Relaxed surfaces of Ti3OsRu2P3 (Amm2)

Miller indices refer to the conventional cell with roughly a = 3.7 Å, b = 10.8 Å, c = 6.2 Å. A slab's termination, or an adsorbate's site, needn't be the most stable one. Unless it was free, the lattice is the bulk crystal's, which may come from another functional.

A (131) slab (5 Os, 15 P, 10 Ru and 15 Ti atoms), relaxed in r2SCAN+rVV10 with the first 15 atoms held:
45
Lattice="7.211 0 0 0.8229 7.176 0 0 0 25.3511" pbc="T T F"
Ti 0.492 2.844 10.681
Ti 5.177 7.002 10.704
P 1.872 0.622 10.887
P 7.235 5.405 10.894
Ru 5.224 2.251 12.088
P 3.605 4.023 12.091
Ti 7.052 0.22 12.479
Ru 1.339 4.569 12.663
Os 3.359 6.366 12.67
Ti 5.84 4.93 13.05
Ti 2.491 1.912 13.073
P 4.549 0.315 13.263
P 7.22 2.708 13.256
Ru 3.361 4.337 14.457
P 1.742 6.109 14.46
P 6.965 0.334 7.246
Ru 2.137 5.767 7.714
Ti 4.246 3.406 7.888
Ru 4.772 0.717 8.16
Os 6.81 2.541 8.203
Ti 2.133 0.974 8.302
P 1.771 3.468 8.272
Ti 6.877 5.175 8.295
P 4.448 5.854 8.279
Ru 7.13 0.118 9.667
P 5.509 1.86 9.913
Ti 2.558 5.283 10.078
Ru 3.187 2.491 10.195
Os 5.237 4.28 10.171
Ti 5.24 2.224 14.877
Os 0.614 1.311 15.192
Ru 6.67 6.7 15.161
Ti 0.694 4.002 15.386
Ti 3.961 6.963 15.37
P 2.764 2.333 15.513
P 5.406 4.714 15.51
Ru 1.654 6.222 16.787
Ru 4.224 1.287 17.131
Os 6.267 3.073 17.117
Ti 3.59 4.067 17.184
P 6.494 0.732 17.255
Ti 1.661 1.783 17.611
Ti 6.067 5.658 17.645
P 1.034 4.211 17.986
P 3.727 6.599 17.957

A (102) slab (5 Os, 15 P, 10 Ru and 15 Ti atoms), relaxed in r2SCAN+rVV10 with the first 15 atoms held:
45
Lattice="7.211 0 0 0.7989 7.1666 0 0 0 25.4063" pbc="T T F"
P 4.429 3.109 10.94
Os 2.812 4.917 10.914
P 0.814 1.784 12.095
P 6.146 6.555 12.095
Ti 2.845 0.154 12.289
Ti 7.542 4.356 12.289
Ru 2.81 2.884 12.697
Ru 4.832 4.693 12.697
Ti 5.543 1.864 12.907
P 2.566 5.191 13.312
Os 0.949 6.999 13.286
P 3.485 1.471 14.467
P 6.162 3.866 14.467
Ti 0.982 2.236 14.662
Ti 5.679 6.438 14.662
P 2.436 2.646 7.377
P 5.111 5.039 7.377
Ti 3.652 0.308 7.734
Ti 7.299 3.572 7.734
P 6.033 1.317 8.147
Ru 1.105 0.801 8.231
Ti 2.584 5.171 8.189
Ru 7.092 6.158 8.231
Os 4.489 3.042 8.603
P 0.748 4.553 9.842
P 3.402 6.927 9.842
Ti 2.193 2.304 9.973
Ti 5.477 5.243 9.973
Ru 4.725 0.777 10.195
Ru 6.714 2.557 10.195
Ti 0.917 7.035 10.482
Ru 0.956 4.956 15.171
Ru 2.979 6.765 15.171
Ti 3.652 3.978 15.28
P 7.05 0.18 15.496
Os 5.448 1.97 15.722
Ti 3.219 1.138 17.056
P 1.746 3.424 17.103
Ti 6.522 4.093 17.056
P 4.413 5.81 17.103
Ru 0.594 1.387 17.209
Ru 6.566 6.73 17.209
Ti 1.957 5.872 17.474
Os 4.06 3.521 17.649
P 5.611 1.789 18.154

A (122) slab (10 Os, 30 P, 20 Ru and 30 Ti atoms), relaxed in r2SCAN+rVV10 with the first 28 atoms held:
90
Lattice="9.6074 0 0 3.9959 11.7596 0 0 0 25.5511" pbc="T T F"
P 4.794 1.647 10.962
Ti 8.539 5.584 10.968
P 6.792 7.526 10.962
Ti 10.537 11.464 10.968
Ru 11.099 4.4 11.69
Ru 13.097 10.279 11.69
Ti 4.242 3.735 12.431
P 6.804 4.247 12.412
Ti 6.24 9.615 12.431
P 8.802 10.127 12.412
Ru 1.011 0.484 12.786
P 8.219 0.456 12.801
Os 6.305 1.948 12.777
Ti 9.028 2.923 12.763
P 10.217 6.336 12.801
Ru 3.009 6.363 12.786
Os 8.303 7.827 12.777
Ti 11.025 8.802 12.763
Ti 3.744 0.655 13.138
P 1.998 2.597 13.132
Ti 5.742 6.535 13.138
P 3.996 8.477 13.132
Ru 8.302 5.35 13.861
Ru 10.3 11.23 13.861
Ti 11.053 4.686 14.601
P 4.007 5.197 14.583
Ti 13.051 10.565 14.601
P 6.005 11.077 14.583
Ru 6.632 2.583 7.793
P 2.529 2.432 8.063
P 5.847 4.732 8.118
P 4.559 8.329 8.07
Ti 9.572 2.06 8.186
Ti 11.632 7.887 8.202
P 7.865 10.49 8.261
Ti 4.91 1.083 8.541
P 7.561 0.58 8.551
Ti 6.808 6.97 8.557
Os 1.918 0.215 8.702
Ru 8.315 4.573 8.665
Os 3.91 6.116 8.681
P 9.471 6.643 8.667
Ru 10.2 10.416 8.723
Ti 11.131 4.641 8.81
Ti 3.594 10.511 8.835
Ru 4.238 3.448 9.448
Ru 6.263 9.309 9.474
Ti 6.972 2.757 10.151
Ti 8.985 8.68 10.156
P 9.524 3.331 10.318
P 11.54 9.2 10.303
Os 9.165 0.969 10.485
Ru 5.913 5.363 10.494
Os 11.191 6.847 10.491
Ti 2.228 1.99 10.598
Ti 4.225 7.834 10.615
Ru 7.859 11.243 10.576
P 3.436 5.257 10.725
P 5.439 11.182 10.755
P 7.317 7.238 14.849
P 5.311 1.34 14.876
Ti 6.227 3.839 14.921
Os 5.414 8.774 15.021
Ti 8.204 9.759 14.95
Ru 7.743 1.44 15.078
Os 3.373 2.934 15.094
Ru 9.737 7.335 15.06
P 8.891 3.513 15.203
P 10.856 9.41 15.216
Ti 0.967 1.515 15.41
Ti 2.97 7.432 15.394
Ru 3.522 0.396 16.116
Ru 5.516 6.249 16.103
Ti 8.444 5.524 16.701
Ti 10.344 11.408 16.719
Ru 5.422 2.302 16.9
Os 10.601 3.757 16.904
P 10.95 6.123 16.894
Ru 7.426 8.159 16.877
Os 12.619 9.539 16.853
P 8.781 0.148 16.987
Ti 3.592 4.783 16.984
Ti 5.563 10.658 17.006
P 4.888 8.153 17.31
Ti 10.068 8.484 17.346
Ti 8.15 2.585 17.365
P 6.332 4.42 17.438
P 3.052 2.405 17.482
P 8.248 10.297 17.505
Ru 1.119 1.19 17.777

A (140) slab (10 Os, 30 P, 20 Ru and 30 Ti atoms), relaxed in r2SCAN+rVV10:
90
Lattice="6.2239 0 0 0 18.1788 0 0 0 25.5352" pbc="T T F"
Os 4.634 17.739 7.823
P 0 4.798 8.105
P 3.141 13.885 8.064
P 0.16 16.257 8.132
Ti 5.059 2.467 8.186
P 3.141 7.318 8.228
Ti 1.96 11.608 8.21
P 3.009 1.071 8.54
Ti 5.673 7.378 8.588
P 0.004 9.998 8.644
Ti 2.603 16.572 8.565
Ru 0.772 0.466 8.681
Ru 3.925 4.942 8.681
Ru 3.863 9.552 8.703
Ru 0.836 13.989 8.661
Ti 1.758 3.206 8.871
Ti 4.861 12.237 8.857
Os 1.512 6.164 9.437
Os 4.634 15.165 9.457
Ti 1.799 8.876 10.114
Ti 4.849 17.967 10.184
P 6.222 2.014 10.318
P 3.11 11.118 10.315
Ru 3.881 2.444 10.471
Ru 3.895 7.03 10.519
Ru 0.787 11.542 10.459
Ru 0.744 16.12 10.53
Ti 5.7 4.626 10.637
Ti 2.599 13.74 10.6
P 3.045 4.738 10.724
P 6.105 13.793 10.686
Ti 1.856 0.387 10.965
P 6.219 7.161 11.025
Ti 4.995 9.501 10.956
P 3.087 16.271 11.005
Os 1.54 3.168 11.662
Os 4.67 12.194 11.702
Ti 1.804 6.013 12.372
P 3.118 8.266 12.363
Ti 4.905 15.112 12.38
P 0.01 17.349 12.399
P 3.164 1.692 12.743
Ru 0.796 13.068 12.709
Ti 5.67 1.707 12.774
Ru 3.896 3.937 12.766
Ru 0.784 8.55 12.769
P 0.052 10.796 12.793
Ti 2.558 10.781 12.761
Ru 3.908 17.599 12.827
P 3.122 13.318 13.136
P 0.006 4.222 13.172
Ti 4.916 6.474 13.163
Ti 1.793 15.554 13.155
Os 1.558 0.294 13.833
Os 4.652 9.32 13.873
P 3.107 5.326 14.51
P 6.199 14.395 14.53
Ti 1.883 2.987 14.579
Ti 4.968 12.1 14.571
P 6.157 7.75 14.811
P 2.993 16.874 14.849
Ti 2.588 7.862 14.898
Ti 5.711 16.927 14.935
Ru 0.783 5.457 15.016
Ru 3.856 14.547 15.005
Ru 3.899 0.946 15.076
Ru 0.769 10.043 15.064
P 6.222 1.37 15.22
P 3.11 10.474 15.217
Ti 4.911 3.612 15.421
Ti 1.737 12.7 15.351
Os 4.624 6.324 16.098
Os 1.522 15.502 16.078
Ti 1.749 0.251 16.678
Ti 4.87 9.281 16.665
Ru 0.751 2.935 16.832
P 3.116 2.489 16.892
Ti 2.561 5.11 16.947
Ru 0.813 7.546 16.854
Ru 3.884 12.021 16.854
Ru 3.948 16.677 16.874
P 6.121 11.417 16.996
Ti 5.715 14.094 16.97
Ti 5.072 0.88 17.326
P 0.029 5.17 17.308
Ti 1.947 10.021 17.349
P 3.112 7.69 17.43
P 3.272 14.41 17.404
P 0.029 16.782 17.471
Os 1.522 12.928 17.712
